Relaxed crystal structures

Hf3Os3BeSi2 (P-62m), relaxed in r2SCAN:
{"group": "P-62m", "cell": {"a": 6.743, "c": 3.392}, "sites": [["Hf", "3f", 0.3973, 0, 0], ["Os", "3g", 0.7544, 0, 0.5], ["Be", "1a", 0, 0, 0], ["Si", "2d", "1/3", "2/3", 0.5]]}

HfOsBe (P-62m), relaxed in r2SCAN:
{"group": "P-62m", "cell": {"a": 6.95, "c": 3.247}, "sites": [["Hf", "3f", 0.384, 0, 0], ["Be", "3g", 0.73, 0, 0.5], ["Os", "1a", 0, 0, 0], ["Os", "2d", "1/3", "2/3", 0.5]]}

HfOsBe (P-62m), relaxed in r2SCAN:
{"group": "P-62m", "cell": {"a": 6.726, "c": 3.249}, "sites": [["Hf", "3f", 0.3904, 0, 0], ["Os", "3g", 0.7419, 0, 0.5], ["Be", "1a", 0, 0, 0], ["Be", "2d", "1/3", "2/3", 0.5]]}

Hf3Os3Be2Si (P-62m), relaxed in r2SCAN:
{"group": "P-62m", "cell": {"a": 6.85, "c": 3.249}, "sites": [["Hf", "3f", 0.4095, 0, 0], ["Os", "3g", 0.741, 0, 0.5], ["Si", "1a", 0, 0, 0], ["Be", "2d", "1/3", "2/3", 0.5]]}

HfIrBe (P-62m), relaxed in PBEsol:
{"group": "P-62m", "cell": {"a": 6.593, "c": 3.311}, "sites": [["Hf", "3f", 0.4098, 0, 0], ["Ir", "3g", 0.7494, 0, 0.5], ["Be", "1a", 0, 0, 0], ["Be", "2d", "1/3", "2/3", 0.5]]}

Hf3CoOs3Si2 (P-62m), relaxed in r2SCAN:
{"group": "P-62m", "cell": {"a": 6.519, "c": 3.786}, "sites": [["Hf", "3f", 0.3947, 0, 0], ["Os", "3g", 0.7569, 0, 0.5], ["Co", "1a", 0, 0, 0], ["Si", "2d", "1/3", "2/3", 0.5]]}
